Relaxed surfaces of BiOF (P4/nmm)

Miller indices refer to the conventional cell with roughly a = 3.7 Å, c = 6.2 Å. A slab's termination, or an adsorbate's site, needn't be the most stable one. Unless it was free, the lattice is the bulk crystal's, which may come from another functional.

A (001) slab (6 Bi, 6 F and 6 O atoms), relaxed in r2SCAN+rVV10:
18
Lattice="3.7321 0 0 0 3.7321 0 0 0 31.1392" pbc="T T F"
F 2.933 2.936 7.306
Bi 0.833 0.83 8.105
O 2.779 0.915 9.402
O 0.917 2.777 9.402
Bi 2.75 2.747 10.692
F 0.979 0.979 11.546
F 2.789 2.78 13.433
Bi 0.924 0.928 14.285
O 2.788 0.923 15.574
O 0.923 2.789 15.574
Bi 2.786 2.794 16.864
F 0.923 0.914 17.716
F 2.727 2.839 19.602
Bi 0.964 0.883 20.457
O 2.794 0.91 21.747
O 0.933 2.78 21.748
Bi 2.882 2.699 23.044
F 0.768 1.059 23.843

A (001) slab (8 Bi, 8 F and 8 O atoms), relaxed in r2SCAN+rVV10 with the first 8 atoms held:
24
Lattice="3.7321 0 0 0 3.7321 0 0 0 37.3277" pbc="T T F"
O 2.799 0.933 15.57
O 0.933 2.799 15.57
Bi 2.799 2.799 16.86
F 0.933 0.933 17.721
F 2.799 2.799 19.607
Bi 0.933 0.933 20.467
O 2.799 0.933 21.758
O 0.933 2.799 21.758
F 2.944 2.942 7.301
Bi 0.844 0.836 8.1
O 2.789 0.921 9.397
O 0.928 2.783 9.397
Bi 2.761 2.754 10.687
F 0.99 0.985 11.542
F 2.799 2.786 13.428
Bi 0.935 0.934 14.28
Bi 2.797 2.8 23.048
F 0.934 0.92 23.899
F 2.738 2.845 25.786
Bi 0.974 0.889 26.641
O 2.805 0.916 27.93
O 0.944 2.786 27.931
Bi 2.893 2.705 29.228
F 0.779 1.065 30.027
